Relaxed surfaces of ThP2N4 (C2)

Miller indices refer to the conventional cell with roughly a = 8.9 Å, b = 6.1 Å, c = 7.4 Å, beta = 121.4°. A slab's termination, or an adsorbate's site, needn't be the most stable one. Unless it was free, the lattice is the bulk crystal's, which may come from another functional.

A (110) slab (48 N, 24 P and 12 Th atoms), relaxed in r2SCAN with the first 32 atoms held:
84
Lattice="7.0497 0 0 -3.3346 10.2249 0 0 0 29.8552" pbc="T T F"
P 1.174 2.617 12.555
P -0.493 7.73 12.555
P 4.068 2.871 12.84
P 2.4 7.984 12.84
N 0.1 1.885 13.419
N 2.498 3.175 13.417
N 4.851 4.272 13.41
N -1.568 6.997 13.419
N 0.831 8.287 13.417
N 3.184 9.385 13.41
Th 4.65 0.494 14.346
Th 2.983 5.606 14.346
N 0.246 4.465 14.847
N -1.421 9.578 14.847
P -1.296 4.226 14.868
P -2.963 9.338 14.868
N 5.285 2.767 15.547
N 3.618 7.88 15.547
Th 0.972 2.334 15.572
Th -0.695 7.446 15.572
N 6.692 0.281 15.874
N 5.024 5.394 15.874
N 2.817 3.844 16.195
N 1.149 8.957 16.195
N 3.375 1.203 16.351
N 1.708 6.316 16.351
P 4.034 2.736 16.696
P 2.366 7.848 16.696
P 2.143 4.954 17.3
P 0.475 10.067 17.3
P 6.703 0.096 17.585
P 5.036 5.209 17.585
N 2.232 4.453 7.827
P 3.798 9.83 7.758
P 2.968 0.679 7.909
P 1.352 5.571 8.413
N 1.396 0.311 8.662
N 2.612 9.616 8.771
N 3.554 1.886 8.931
N 1.973 6.985 8.906
N -0.068 5.194 8.97
Th 1.349 2.932 9.33
Th 0.424 8.596 9.583
N 6.201 2.043 9.898
N 4.603 7.125 9.907
P 4.636 1.882 10.166
P 3.074 6.951 10.184
Th -1.622 5.133 10.774
Th 3.68 10.191 10.895
N 4.352 0.42 10.953
N 2.742 5.549 10.961
N 4.134 3.079 11.184
N 2.413 8.182 11.158
N 1.817 1.483 11.439
N 0.179 6.64 11.422
N 0.705 3.936 11.582
N -0.955 9.077 11.595
P 1.382 5.466 11.949
P 3.004 0.387 12.005
N 1.023 4.259 18.129
N -1.267 6.62 18.06
N 5.11 0.42 18.183
N 0.352 1.525 18.22
N 3.445 5.444 18.215
N -0.627 9.429 18.173
Th 5.364 2.719 19.18
Th 3.715 7.85 19.367
P -0.406 6.771 19.512
N 1.176 6.906 19.512
P 1.23 1.592 19.703
N 2.785 1.947 19.736
Th 1.774 4.72 20.186
N -0.707 5.295 20.312
Th 0.133 9.688 20.288
N -1.192 7.861 20.38
N 0.908 0.133 20.478
N 0.363 2.754 20.561
N 2.408 8.865 21.021
N 3.726 5.897 21.103
P 5.021 5.076 21.182
N 5.57 1.194 21.436
P 3.252 10.138 21.402
N 5.042 3.582 21.693
P -0.668 2.571 22.014

A (20-3) slab (80 N, 40 P and 20 Th atoms), relaxed in r2SCAN with the first 50 atoms held:
140
Lattice="6.0963 0 0 0 22.6945 0 0 0 27.9809" pbc="T T F"
N 5.217 2.518 11.853
N 4.704 9.438 11.893
N 2.169 13.866 11.853
N 1.656 20.785 11.893
P 0.667 2.14 12.492
P 3.715 13.487 12.492
N 0.603 7.518 12.669
P 2.024 8.486 12.746
N 3.651 18.866 12.669
P 5.072 19.833 12.746
N 0.603 0.472 12.84
Th 3.056 3.995 12.754
P 5.072 10.851 12.763
N 3.651 11.819 12.84
Th 0.008 15.342 12.754
P 2.024 22.199 12.763
P 0.667 5.85 13.017
P 3.715 17.197 13.017
N 1.656 9.899 13.615
N 4.704 21.246 13.615
N 1.208 2.9 13.744
N 5.217 5.472 13.655
N 4.256 14.247 13.744
N 2.169 16.819 13.655
Th 4.531 7.831 13.99
Th 1.482 19.178 13.99
N 4.256 1.414 14.237
N 1.208 12.761 14.237
N 5.217 10.189 14.326
N 2.169 21.537 14.326
N 1.656 5.762 14.365
N 4.704 17.109 14.365
P 0.667 9.811 14.964
P 3.715 21.158 14.964
N 3.651 3.842 15.141
N 0.603 15.189 15.141
Th 0.008 0.319 15.227
P 5.072 4.81 15.218
P 2.024 7.175 15.235
Th 3.056 11.666 15.227
P 2.024 16.157 15.218
P 5.072 18.522 15.235
N 0.603 8.143 15.312
N 3.651 19.49 15.312
P 3.715 2.174 15.489
P 0.667 13.521 15.489
N 2.169 1.795 16.128
N 4.704 6.223 16.088
N 5.217 13.143 16.128
N 1.656 17.57 16.088
Th 5.595 21.728 7.955
P 0.128 18.865 8.163
N 4.784 19.675 8.157
P 3.535 0.997 8.349
N 1.437 8.285 8.386
P 0.401 12.315 8.48
N 4.91 13.16 8.632
N 1.931 1.456 8.675
P 2.798 7.758 8.803
N 3.068 6.199 9.021
N 3.77 22.124 8.976
N 5.977 17.525 9.133
N 2.653 17.083 9.201
N 5.754 5.727 9.278
N 1.048 20.138 9.265
N 3.987 8.707 9.375
Th 4.5 15.6 9.445
Th 1.416 4.283 9.491
N 1.416 13.107 9.533
N 4.416 1.722 9.584
N 5.922 11.211 9.783
P 4.651 12.246 9.95
P 4.339 5.726 10.082
P 1.241 17.105 10.058
Th 3.24 19.195 10.06
N 0.431 22.472 10.147
P 1.805 0.836 10.234
P 5.041 3.044 10.235
Th 0.052 7.949 10.226
N 3.387 11.22 10.218
P 2.006 14.417 10.224
N 3.782 4.175 10.339
N 0.752 15.53 10.387
P 3.584 9.669 10.641
P 0.61 20.873 10.646
N 1.611 2.29 11.142
N 2.097 9.195 11.208
N 4.746 13.47 11.167
N 5.185 20.481 11.184
N 1.407 18.056 11.304
N 4.391 6.63 11.368
Th 4.41 0.217 11.5
Th 1.393 11.674 11.594
N 1.244 5.109 11.736
N 4.292 16.429 11.751
N 1.244 10.552 16.245
N 4.292 21.927 16.23
Th 1.393 3.987 16.387
Th 4.41 15.444 16.481
N 4.391 9.031 16.613
N 1.407 20.299 16.677
N 4.746 2.191 16.814
N 2.097 6.466 16.773
N 1.611 13.371 16.839
N 5.185 17.875 16.797
P 3.584 5.992 17.339
P 0.61 17.483 17.334
N 0.752 0.131 17.594
N 3.782 11.486 17.642
P 5.041 12.617 17.746
P 1.805 14.825 17.747
P 2.006 1.244 17.757
N 3.387 4.441 17.762
Th 0.052 7.713 17.755
N 0.431 15.884 17.834
P 4.339 9.935 17.899
Th 3.24 19.161 17.921
P 1.241 21.251 17.923
P 4.651 3.415 18.031
N 5.922 4.45 18.198
N 1.416 2.554 18.448
N 4.416 13.939 18.397
Th 4.5 0.061 18.536
Th 1.416 11.378 18.49
N 3.987 6.954 18.606
N 5.754 9.934 18.703
N 1.048 18.218 18.716
N 5.977 20.83 18.848
N 2.653 21.272 18.78
N 3.068 9.462 18.96
N 3.77 16.231 19.005
P 2.798 7.903 19.178
N 4.91 2.501 19.349
N 1.931 14.205 19.306
P 0.401 3.346 19.501
N 1.437 7.376 19.595
P 3.535 14.664 19.632
N 4.784 18.68 19.824
P 0.128 19.491 19.817
Th 5.595 16.627 20.026

A (011) slab (80 N, 40 P and 20 Th atoms), relaxed in r2SCAN with the first 50 atoms held:
140
Lattice="9.6058 0 0 -2.4589 16.2152 0 0 0 26.318" pbc="T T F"
N 3.517 1.09 11.316
P 1.48 7.508 11.349
N 7.09 9.198 11.316
P 5.053 15.616 11.349
N 1.307 5.859 11.749
N 4.881 13.967 11.749
N 5.17 7.416 11.778
P 6.837 7.584 11.807
N -0.862 15.524 11.778
P 0.804 15.692 11.807
P 2.523 2.358 11.92
P 6.096 10.466 11.92
Th 5.732 1.708 12.202
Th -0.301 9.815 12.202
N 3.616 3.43 12.668
N 8.826 4.395 12.652
N 7.189 11.537 12.668
N 2.794 12.503 12.652
N 7.923 0.122 12.804
N 1.89 8.23 12.804
N 6.029 4.821 12.92
N -0.003 12.928 12.92
P 0.497 5.386 13.191
N 7.485 7.373 13.212
P 4.071 13.494 13.191
N 1.452 15.481 13.212
Th -0.007 2.12 13.264
Th 3.567 10.228 13.264
P 7.364 4.307 13.545
N 3.369 5.996 13.512
P 1.332 12.415 13.545
N 6.942 14.104 13.512
N 7.192 2.658 13.945
N 1.159 10.766 13.945
N 1.449 4.215 13.974
P 3.115 4.383 14.003
N 5.022 12.323 13.974
P 6.689 12.491 14.003
P 2.375 7.264 14.116
P 5.949 15.372 14.116
Th 5.584 6.614 14.398
Th -0.449 14.722 14.398
N 5.105 1.194 14.848
N -0.927 9.302 14.848
N 9.5 0.229 14.864
N 3.468 8.336 14.864
N 7.775 5.028 15
N 1.743 13.136 15
N 2.308 1.62 15.116
N 5.882 9.727 15.116
P 2.76 4.401 7.772
N 7.511 7.003 7.824
P 6.334 12.508 7.772
N 1.478 15.111 7.824
N 6.18 2.266 8.227
N 2.722 2.704 8.167
N 0.148 10.374 8.227
N 6.295 10.812 8.167
N 0.089 2.915 8.629
N 3.663 11.023 8.629
N 1.773 5.24 8.655
N 5.347 13.347 8.655
Th 4.287 1.021 8.949
Th 8.163 1.273 8.859
Th 7.861 9.129 8.949
Th 2.13 9.381 8.859
P 6.902 6.268 9.026
P 0.869 14.376 9.026
N 6.002 4.981 9.13
N -0.03 13.088 9.13
P 1.479 2.368 9.176
P 5.053 10.476 9.176
N 1.361 0.738 9.428
N 4.934 8.846 9.428
P 6.217 3.353 9.463
P 0.185 11.46 9.463
Th -0.12 4.727 10.079
Th 3.453 12.835 10.079
N 7.588 3.038 10.297
N 1.555 11.145 10.297
N 4.926 3.046 10.364
N 7.444 6.825 10.442
N 2.912 7.477 10.441
N -1.107 11.153 10.364
N 1.412 14.933 10.442
N 6.486 15.584 10.441
N 6.442 0.187 10.472
N 0.41 8.295 10.472
N 1.781 3.17 10.63
N 5.355 11.278 10.63
P 0.639 0.368 10.918
P 4.213 8.476 10.918
Th 4.086 5.187 11.146
Th -1.947 13.295 11.146
P 6.393 2.125 15.403
N 3.914 4.166 15.35
P 0.361 10.232 15.403
N 7.487 12.274 15.35
N -0.401 2.789 15.57
N 3.172 10.897 15.57
P 3.657 1.064 15.71
P 7.23 9.171 15.71
Th -0.009 6.953 15.782
Th 3.564 15.061 15.782
N 7.063 7.529 16.049
N 1.03 15.637 16.049
N 7.341 0.986 16.139
N 1.309 9.094 16.139
P 9.001 1.201 16.225
P 2.969 9.308 16.225
P 8.203 3.982 16.283
P 2.171 12.09 16.283
N 2.081 6.49 16.723
N 5.655 14.598 16.723
Th 1.672 3.097 16.857
Th 5.245 11.205 16.857
N 4.853 6.43 16.951
N -1.179 14.538 16.951
N -0.3 4.882 17.177
N 3.274 12.99 17.177
N 4.019 1.666 17.276
Th 5.39 3.899 17.319
N 7.592 9.773 17.276
Th -0.643 12.007 17.319
P 3.326 5.963 17.405
P 6.9 14.071 17.405
N 0.345 1.278 17.462
P 6.318 7.05 17.518
N 3.918 9.385 17.462
P 0.285 15.157 17.518
N 6.948 5.644 18.109
N -0.75 7.429 18.103
N 0.915 13.752 18.109
N 2.824 15.537 18.103
N 3.384 4.606 18.208
N 6.957 12.714 18.208
P 4.177 0.512 18.558
P 8.606 5.768 18.581
P 7.75 8.62 18.558
P 2.573 13.876 18.581

A (51-2) slab (56 N, 28 P and 14 Th atoms), relaxed in r2SCAN with the first 41 atoms held:
98
Lattice="7.0497 0 0 0.1105 14.2743 0 0 0 28.425" pbc="T T F"
Th 0.347 7.071 11.908
N 4.851 1.469 12.022
P 3.92 9.848 11.982
N 0.181 4.526 12.118
N 2.846 8.727 12.14
N 3.486 11.496 12.178
Th 1.083 12.858 12.347
P 6.814 9.849 12.364
N 5.396 13.199 12.617
N 2.389 5.897 12.908
N 5.245 9.692 12.996
P 5.754 0.465 13.08
N 0.246 0.659 13.223
P 4.144 12.412 13.454
Th 2.983 1.843 13.608
P 6.556 4.62 13.681
N 0.548 10.516 13.721
N 5.482 3.499 13.84
N 2.927 13.573 13.817
N 6.122 6.268 13.878
Th 3.719 7.631 14.047
P 2.4 4.621 14.063
N 0.982 7.971 14.316
N 5.024 0.669 14.608
N 0.831 4.464 14.696
P 1.45 9.512 14.779
N 2.993 9.705 14.922
P 6.78 7.184 15.154
Th 5.729 10.89 15.307
N 3.184 5.288 15.42
P 2.253 13.667 15.381
N 5.563 8.345 15.517
N 1.179 12.546 15.539
N 1.708 1.04 15.577
Th 6.355 2.403 15.746
P 5.147 13.668 15.763
N 3.618 2.744 16.016
N 0.721 9.716 16.307
N 3.577 13.51 16.395
P 4.086 4.284 16.479
N 5.629 4.477 16.622
N 1.423 6.988 7.856
Th 2.651 3.378 8.668
N 6.408 11.55 8.716
N 4.341 4.801 8.812
P 1.09 5.867 8.9
N 4.746 7.603 9.026
Th 2.469 8.622 9.065
N 1.978 10.832 9.392
N 4.131 1.991 9.545
P 5.051 6.082 9.5
N 7.098 9.068 9.509
P 0.408 10.721 9.559
N 6.645 5.831 9.729
P 5.646 8.562 10.119
P 1.117 0.882 10.161
Th 5.023 12.264 10.155
N 0.669 2.563 10.388
N 2.04 6.469 10.379
N 4.543 9.819 10.406
N 0.134 14.044 10.45
P 4.001 0.765 10.635
Th 5.447 3.491 10.838
N 2.734 4.006 11.069
N 4.576 5.887 11.174
N 6.938 11.089 11.235
N 2.415 0.717 11.266
P 2.989 5.609 11.362
P 1.341 3.309 11.774
P 2.448 1.883 16.818
N 5.877 0.306 16.925
Th 1.12 5.478 16.967
N 1.219 2.963 17.192
P 5.033 8.57 17.177
N 4.672 10.139 17.197
Th 2.477 11.212 17.346
P 0.821 8.441 17.432
N 3.88 7.515 17.616
N 3.357 4.568 17.981
N 6.354 8.151 18.086
P 6.629 0.225 18.421
N 1.925 9.115 18.495
N 1.147 13.83 18.508
P 0.761 2.871 18.805
N 6.632 1.808 18.915
N 1.69 6.616 18.938
Th 3.068 0.204 19.035
P 2.868 7.803 18.952
N 0.332 4.431 19.095
N 3.587 12.139 19.238
N 5.554 13.759 19.323
P 5.18 12.152 19.426
P 3.221 3.958 19.521
N 2.206 2.597 19.607
Th 5.436 6.417 19.65
P 1.206 5.511 20.098
N 3.767 7.684 20.231
N 0.11 6.119 21.05

A (111) slab (32 N, 16 P and 8 Th atoms), relaxed in r2SCAN with the first 25 atoms held:
56
Lattice="5.3774 0 0 0.2639 9.6022 0 0 0 28.1512" pbc="T T F"
N 2.82 6.441 11.828
P 3.909 5.134 11.915
N 3.394 9.224 11.899
N 4.518 2.245 11.958
P 0.571 3.199 11.992
N 1.824 2.072 12.237
Th 0.005 0.005 12.515
P 3.144 7.895 12.679
P 3.253 2.533 13.066
N 3.134 4.204 13.108
Th 0.972 5.719 13.316
N 4.385 7.45 13.712
N 1.807 8.104 13.717
N 3.616 1.875 14.434
N 0.634 0.614 15.14
N 1.209 3.397 15.211
P 1.987 8.909 15.227
N 2.596 6.02 15.27
P 4.027 6.975 15.304
N 5.28 5.847 15.549
Th 3.46 3.781 15.827
P 0.958 2.068 15.991
P 1.331 6.309 16.378
N 1.212 7.979 16.42
Th 4.428 9.495 16.628
N 1.691 2.229 8.236
N 5.336 4.816 8.247
P 0.306 1.4 8.31
Th 2.091 4.806 8.564
N 4.493 2.411 8.926
N 1.864 7.376 8.867
N 4.569 7.55 8.898
P 3.196 8.296 8.988
P 4.924 3.896 9.463
N 0.402 0.216 9.633
P 0.532 8.113 9.678
Th 2.787 1.382 10.128
N 0.87 3.736 10.431
N 3.637 4.414 10.362
N 0.523 7.763 11.204
N 4.977 2.235 17
N 2.167 1.654 17.057
N 1.731 5.567 17.684
N 4.216 4.501 18.252
N 4.624 7.338 18.335
P 5.034 3.078 18.492
P 1.749 1.234 18.658
N 0.36 0.277 18.777
N 2.979 0.115 18.949
Th 1.708 7.578 19.1
P 4.533 6.011 19.241
N 4.175 2.331 19.665
Th 2.138 4.186 19.665
P 4.382 0.651 19.874
N 0.494 5.739 20.099
N 3.198 6.052 20.159

A (100) slab (48 N, 24 P and 12 Th atoms), relaxed in r2SCAN with the first 32 atoms held:
84
Lattice="7.4234 0 0 0 12.1926 0 0 0 26.8618" pbc="T T F"
P 7.082 2.382 11.494
P 7.082 8.478 11.494
P 2.654 5.43 11.589
P 2.654 11.526 11.589
N 3.998 4.44 11.735
N 3.998 10.536 11.735
N 3.276 0.879 11.994
N 3.276 6.976 11.994
N 1.37 4.888 12.294
N 1.37 10.985 12.294
P 4.809 1.024 12.723
P 4.809 7.121 12.723
N 7.358 2.445 13.176
N 7.358 8.542 13.176
Th 2.312 3.04 13.431
Th 6.024 4.614 13.431
Th 2.312 9.136 13.431
Th 6.024 10.71 13.431
N 4.69 2.445 13.686
N 4.69 8.542 13.686
P 7.239 1.024 14.139
P 7.239 7.121 14.139
N 3.254 4.888 14.568
N 3.254 10.985 14.568
N 1.348 0.879 14.867
N 1.348 6.976 14.867
N 0.627 4.44 15.127
N 0.627 10.536 15.127
P 1.97 5.43 15.273
P 1.97 11.526 15.273
P 4.966 2.382 15.368
P 4.966 8.478 15.368
P 2.091 9.71 7.744
N 2.122 8.127 8.188
N 0.117 1.3 8.323
N 0.565 9.943 8.315
P 2.361 4.407 8.404
N 0.662 4.045 8.487
N 2.614 2.731 8.645
N 6.696 7.483 8.571
P 0.961 2.461 8.923
P 0.527 8.361 8.887
Th 4.23 7.171 9.314
N 5.227 11.303 9.342
N 5.168 5.174 9.412
Th 4.072 1.065 9.502
Th 0.111 11.798 9.838
N 2.443 5.547 9.907
Th 7.411 5.617 10.009
N 2.437 11.776 9.984
P 4.847 10.063 10.314
P 4.833 3.899 10.369
N 0.894 8.168 10.533
N 0.95 2.172 10.636
N 6.349 3.798 11.202
N 6.377 9.899 11.164
N 5.869 1.247 11.368
N 5.855 7.346 11.384
N 6.193 1.249 15.478
N 6.178 7.344 15.494
N 5.67 3.802 15.697
N 5.699 9.895 15.66
N 3.674 8.268 16.226
N 3.73 2.071 16.328
P 7.201 3.967 16.548
P 7.215 9.995 16.493
N 2.187 5.679 16.878
Th 4.636 11.713 16.853
Th 4.514 5.701 17.024
N 2.181 11.643 16.955
Th 0.552 7.161 17.36
Th 0.394 1.075 17.548
N 6.82 5.207 17.52
N 6.879 11.27 17.45
P 3.663 8.558 17.939
P 4.097 2.265 17.975
N 2.01 8.828 18.217
N 5.351 1.386 18.291
N 3.962 10.141 18.375
N 4.059 3.846 18.547
N 4.507 7.397 18.539
P 2.263 10.503 18.458
N 2.502 2.031 18.674
P 2.533 3.614 19.118

A (021) slab (32 N, 16 P and 8 Th atoms), relaxed in r2SCAN with the first 22 atoms held:
56
Lattice="7.0497 0 0 -0.6986 8.8326 0 0 0 26.5132" pbc="T T F"
N 4.503 7.223 11.659
N 2.034 8.48 11.691
N 1.5 3.838 11.827
Th 7.046 0 11.945
Th 3.368 2.21 11.9
P 5.177 5.693 11.995
P 2.284 5.326 12.099
N 3.853 4.76 12.423
P 3.286 7.889 12.677
N 6.105 2.903 12.935
P 0.598 3.094 13.082
N 6.251 5.847 13.117
N 4.643 0.534 13.21
N 1.327 1.568 13.303
N 3.534 2.703 14.406
N 1.066 3.959 14.438
Th 1.701 6.522 14.647
N -0.168 8.15 14.574
P 4.208 1.173 14.742
Th 5.379 4.312 14.692
P 1.315 0.805 14.845
N 2.884 0.239 15.169
N 6.154 3.361 8.504
P 3.368 0.915 8.598
N 3.736 4.753 8.681
N 2.394 8.077 9.06
N 5.044 0.749 9.198
Th 4.454 6.973 9.248
Th 1.367 3.795 9.394
P 5.896 2.067 9.546
P 4.916 4.029 9.476
N 2.689 2.002 9.661
N -0.061 7.666 10.136
P 1.507 7.555 10.324
N 0.113 1.855 10.428
N 5.64 5.187 10.461
N 2.118 6.002 10.555
P 2.304 3.341 15.389
N 4.433 7.245 15.715
N 5.313 1.343 15.813
N 3.006 4.784 15.891
P 5.984 7.428 15.904
N -0.318 5.913 16.031
N 2.021 6.871 17.265
N -0.607 8.276 17.275
P 2.492 5.324 17.445
Th 3.67 8.746 17.401
Th 1.074 1.922 17.517
N 5.885 3.705 17.475
P -0.303 5.213 17.675
N 1.189 4.406 17.781
N 3.555 2.367 17.955
P 4.37 3.662 18.014
P 0.718 7.674 18.349
N 3.763 5.087 18.411
N 2.242 0.259 18.458

A (11-1) slab (24 N, 12 P and 6 Th atoms), relaxed in r2SCAN with the first 14 atoms held:
42
Lattice="5.3774 0 0 -1.2699 6.9343 0 0 0 28.4056" pbc="T T F"
Th 0.972 0.922 12.396
N 2.82 2.557 12.646
N 4.01 5.761 13.179
N 1.326 6.079 13.262
N 0.425 3.604 13.641
P 0.062 5.106 13.865
N 4.385 1.056 14.167
P 2.757 6.329 14.184
P 3.144 2.174 14.286
N 1.807 1.244 14.793
N 3.394 3.312 15.325
N -0.058 5.56 15.473
Th 0.269 2.838 15.874
P 1.987 0.04 16.009
Th 2.732 3.574 8.06
N -0.586 4.278 8.151
N 2.182 1.151 8.487
N 4.771 1.156 8.571
N 2.307 5.678 9.017
P 3.478 0.336 9.163
P 0.781 1.364 9.404
P -0.288 4.135 9.718
N 0.998 3.04 9.827
N 3.719 3.267 10.271
N -0.049 5.309 10.768
N 3.294 0.617 10.852
Th 2.184 4.926 11.304
P 3.922 2.073 11.429
Th 3.141 5.684 16.923
N 0.862 0.511 17.225
N 2.104 3.671 17.912
N -0.565 3.935 17.883
N 3.798 1.516 18.266
P 3.534 3.056 18.523
N 1.181 5.922 18.649
P 1.17 0.037 18.826
P 0.821 4.286 18.901
N 3.946 6.025 19.291
N 1.422 1.05 20.01
N 3.556 3.388 20.156
Th 3.656 0.781 20.283
P 4.219 4.858 20.587

A (011) slab (40 N, 20 P and 10 Th atoms), relaxed in r2SCAN with the first 28 atoms held:
70
Lattice="8.8602 0 0 -3.8742 8.7899 0 0 0 26.6152" pbc="T T F"
N 7.402 0.947 11.298
N 4.419 3.854 11.327
P 3.593 5.311 11.357
P 1.255 3.472 11.47
Th 0.556 6.67 11.751
N -0.167 4.039 12.218
N -3.152 8.418 12.202
N 4.997 0.525 12.354
N -2.413 5.687 12.47
P 8.161 0.397 12.741
Th 2.493 1.253 12.813
N 3.525 5.989 12.761
N 6.444 2.778 13.061
P -2.481 7.116 13.094
N -0.011 1.74 13.523
N -0.903 7.623 13.494
P -0.837 3.197 13.553
P 5.685 1.358 13.666
Th 4.986 4.556 13.947
N 4.263 1.925 14.413
N 1.278 6.304 14.398
N 5.553 7.201 14.55
N 2.017 3.573 14.666
P -0.143 7.073 14.937
N -0.905 3.875 14.957
Th 3.049 7.929 15.009
N 2.014 0.664 15.257
P 1.949 5.002 15.29
P -0.622 4.289 7.519
N 3.744 7.385 7.748
N 1.134 1.542 7.847
N 1.014 4.157 7.793
N 7.367 3.218 8.311
P 1.627 2.802 8.647
Th 1.93 6.13 8.68
Th 8.197 1.038 8.828
P 4.757 6.844 8.788
N -2.711 7.532 8.84
N 3.178 3.127 8.97
N -0.631 5.964 9.654
P -1.431 7.335 9.768
N 4.164 5.986 9.933
N 5.386 1.864 10.052
N 0.684 2.752 10.078
N 1.847 7.93 10.156
P 3.831 2.516 10.362
Th 6.801 3.839 10.667
N 1.997 4.949 10.845
N -0.955 8.387 10.753
P 5.836 0.561 10.939
N 3.496 5.545 15.626
N 0.574 8.428 15.647
P 3.57 1.064 15.703
P -2.599 8.03 15.865
Th 0.646 2.507 16.229
N 5.532 4.066 16.409
N 6.365 1.367 16.619
N 4.907 8.676 16.605
N 1.156 5.024 16.761
P 6.509 2.877 16.901
P 4.215 4.949 17.139
N 3.452 1.625 17.173
Th -1.321 5.691 17.155
N 2.687 7.365 17.515
N 5.148 6.25 17.701
N -1.14 3.394 17.763
P 4.349 7.711 18.009
Th 4.94 0.198 18.115
P 1.702 5.986 18.153
N 0.261 6.884 18.405

A (021) slab (64 N, 32 P and 16 Th atoms), relaxed in r2SCAN with the first 44 atoms held:
112
Lattice="8.8602 0 0 1.1117 14.0554 0 0 0 26.606" pbc="T T F"
N 7.402 1.969 11.659
N 8.849 4.331 11.691
N 7.958 8.997 11.659
N 9.405 11.359 11.691
N 4.263 5.23 11.827
N 4.819 12.258 11.827
Th 0 0.004 11.945
Th 2.493 3.496 11.9
Th 0.556 7.031 11.945
Th 3.049 10.523 11.9
P 5.823 1.418 11.995
P 6.379 8.446 11.995
P 5.685 4.331 12.099
P 6.241 11.359 12.099
N 4.997 2.811 12.423
N 5.553 9.839 12.423
P 8.161 3.13 12.677
P 8.717 10.158 12.677
N 2.969 0.713 12.935
N 3.525 7.741 12.935
N 5.891 0.335 13.117
P 3.593 6.188 13.082
N 6.447 7.362 13.117
P 4.149 13.216 13.082
N 0.722 2.357 13.21
N 1.278 9.385 13.21
N 2.014 5.582 13.303
N 2.57 12.609 13.303
N 2.972 3.291 14.406
N 4.419 5.653 14.438
N 3.527 10.319 14.406
N 4.975 12.681 14.438
Th 6.923 4.818 14.647
N 8.694 6.552 14.574
Th 7.479 11.846 14.647
N 9.249 13.58 14.574
Th 4.43 1.326 14.692
P 1.393 2.74 14.742
Th 4.986 8.353 14.692
P 1.949 9.768 14.742
P 1.255 5.653 14.845
P 1.811 12.681 14.845
N 0.567 4.134 15.169
N 1.123 11.161 15.169
N 5.309 2.583 8.351
N 5.719 9.846 8.577
N 3.342 0.726 8.793
N 3.777 7.932 8.797
P 1.619 10.165 8.834
P 1.12 3.301 8.904
Th 7.175 1.759 9.147
N 8.389 3.847 9.138
N 8.942 10.885 9.112
P 2.091 7.539 9.151
Th 7.728 8.849 9.177
N 2.876 11.092 9.298
Th 4.806 12.087 9.306
P 4.291 2.033 9.471
Th 4.485 5.89 9.593
P 4.7 9.082 9.619
P 2.112 0.692 9.795
N 1.087 1.898 10.034
N 8.171 6.428 10.109
N 1.556 8.856 10.12
N 8.776 13.439 10.092
P 7.95 4.869 10.339
N 2.37 6.292 10.291
P 8.512 11.888 10.328
N 5.323 1.073 10.476
N 5.802 7.986 10.479
N 2.884 13.42 10.48
N 6.336 4.506 10.581
N 6.908 11.493 10.578
P 3.664 4.495 15.408
P 4.294 11.478 15.414
N 7.439 2.056 15.686
N 8.113 9.034 15.694
P 7.481 0.503 15.834
P 8.047 7.487 15.829
N 1.511 1.664 15.86
N 5.037 3.651 15.92
N 2.16 8.657 15.896
N 5.683 10.618 15.882
N 6.48 6.875 16.017
N 6.992 13.981 16.12
N 4.369 7.92 17.048
N 7.854 11.64 17.017
N 7.165 4.43 17.237
N 8.763 6.855 17.191
N 9.398 14.028 17.223
Th 9.011 2.625 17.422
P 5.567 4.111 17.445
P 3.031 8.83 17.406
P 6.342 10.9 17.434
P 5.629 6.943 17.528
Th 2.937 12.527 17.637
Th 2.242 5.903 17.659
N 3.095 10.387 17.717
P 6.366 13.648 17.695
N 4.8 5.505 17.803
Th 9.029 9.571 17.814
N 3.965 0.642 17.94
N 5.48 12.267 17.88
P 8.629 12.759 17.986
P 8.013 5.65 18.104
P 3.882 2.218 18.268
N 2.543 2.963 18.273
N 6.765 9.707 18.332
N 5.328 2.875 18.45
N 2.119 8.03 18.443
N 0.409 4.788 18.637
N 9.7 11.957 18.816

A (10-1) slab (24 N, 12 P and 6 Th atoms), relaxed in r2SCAN with the first 14 atoms held:
42
Lattice="6.0963 0 0 0 8.0596 0 0 0 25.3519" pbc="T T F"
P 5.072 6.85 11.291
N 4.256 3.317 11.398
N 3.651 5.906 11.514
N 4.704 0.402 11.684
N 2.169 0.897 12.271
P 3.715 4.424 12.356
Th 0.008 2.578 12.676
Th 1.482 6.608 12.676
P 3.715 0.732 12.995
N 2.169 4.26 13.081
N 4.704 4.754 13.667
N 3.651 7.311 13.838
N 4.256 1.839 13.954
P 5.072 6.366 14.061
P 1.879 1.525 7.858
N 1.494 6.273 8.004
N 0.478 0.723 8.16
N 1.863 3.077 8.328
N 5.326 3.638 8.809
P 0.646 7.229 8.891
Th 3.151 5.271 9.128
Th 4.595 1.609 9.421
P 0.677 3.571 9.488
N 5.14 7.011 9.53
N 1.428 7.552 10.336
N 0.649 2.105 10.447
N 1.335 4.658 10.416
P 1.944 1.027 10.605
P 1.944 4.13 14.747
N 1.335 0.498 14.935
N 0.649 3.052 14.905
N 1.428 5.664 15.015
N 5.14 6.206 15.821
P 0.677 1.586 15.864
Th 4.595 3.547 15.931
Th 3.151 7.945 16.224
N 5.326 1.518 16.542
P 0.646 5.988 16.461
N 1.863 2.08 17.024
N 0.478 4.433 17.192
N 1.494 6.943 17.348
P 1.879 3.632 17.494
